Relaxed structures: P63/mmc Ru(0001) on F-43m GaN(110)

12 cells of Ru(0001) on 5 of GaN(110), with [1-210] along [1-11]; the film is strained by −1.8% and −3.8% in the plane and +1.5% along its normal. The learned potential PET-MAD placed the film on the substrate, for up to three pairs of terminations. DFT then relaxed up to 6 Å on each side of the interface, with the rest of the substrate held and the rest of the film rigid, and the same atoms of each slab alone.

The strained slab of P63/mmc Ru(0001) alone (Ru72), relaxed in r2SCAN+rVV10:
72
Lattice="-6.359 4.4965 0 -3.1795 -8.993 0 0 0 24" pbc="T T F"
Ru -4.705 -6.455 6.633
Ru -2.321 -5.33 6.633
Ru -6.825 -4.956 6.633
Ru -4.441 -3.832 6.633
Ru -8.945 -3.457 6.633
Ru -2.056 -2.708 6.633
Ru -6.56 -2.333 6.633
Ru -4.176 -1.209 6.633
Ru -1.791 -0.084 6.633
Ru -6.295 0.29 6.633
Ru -3.911 1.414 6.633
Ru -6.03 2.913 6.633
Ru -4.09 -7.84 8.72
Ru -6.209 -6.341 8.72
Ru -3.825 -5.217 8.72
Ru -8.329 -4.843 8.72
Ru -5.944 -3.719 8.72
Ru -3.56 -2.594 8.72
Ru -8.064 -2.22 8.72
Ru -1.175 -1.47 8.72
Ru -5.68 -1.096 8.72
Ru -3.295 0.029 8.72
Ru -7.799 0.403 8.72
Ru -5.415 1.528 8.72
Ru -4.707 -6.454 10.878
Ru -2.322 -5.33 10.878
Ru -6.826 -4.955 10.878
Ru -4.442 -3.831 10.878
Ru -8.946 -3.457 10.878
Ru -2.057 -2.707 10.878
Ru -6.562 -2.332 10.878
Ru -4.177 -1.208 10.878
Ru -1.792 -0.084 10.878
Ru -6.297 0.291 10.878
Ru -3.912 1.415 10.878
Ru -6.032 2.914 10.878
Ru -4.085 -7.845 13.075
Ru -6.205 -6.346 13.075
Ru -3.82 -5.222 13.075
Ru -8.324 -4.847 13.075
Ru -5.94 -3.723 13.075
Ru -3.555 -2.599 13.075
Ru -8.059 -2.224 13.075
Ru -1.17 -1.475 13.075
Ru -5.675 -1.1 13.075
Ru -3.29 0.024 13.075
Ru -7.794 0.399 13.075
Ru -5.41 1.523 13.075
Ru -4.698 -6.462 15.245
Ru -2.313 -5.338 15.245
Ru -6.818 -4.963 15.245
Ru -4.433 -3.839 15.245
Ru -8.937 -3.464 15.245
Ru -2.048 -2.715 15.245
Ru -6.553 -2.34 15.245
Ru -4.168 -1.216 15.245
Ru -1.783 -0.092 15.245
Ru -6.288 0.283 15.245
Ru -3.903 1.407 15.245
Ru -6.023 2.906 15.245
Ru -4.086 -7.847 17.337
Ru -6.206 -6.349 17.337
Ru -3.821 -5.224 17.337
Ru -8.325 -4.85 17.337
Ru -5.941 -3.726 17.337
Ru -3.556 -2.602 17.337
Ru -8.06 -2.227 17.337
Ru -1.171 -1.477 17.337
Ru -5.676 -1.103 17.337
Ru -3.291 0.022 17.337
Ru -7.795 0.396 17.337
Ru -5.411 1.52 17.337
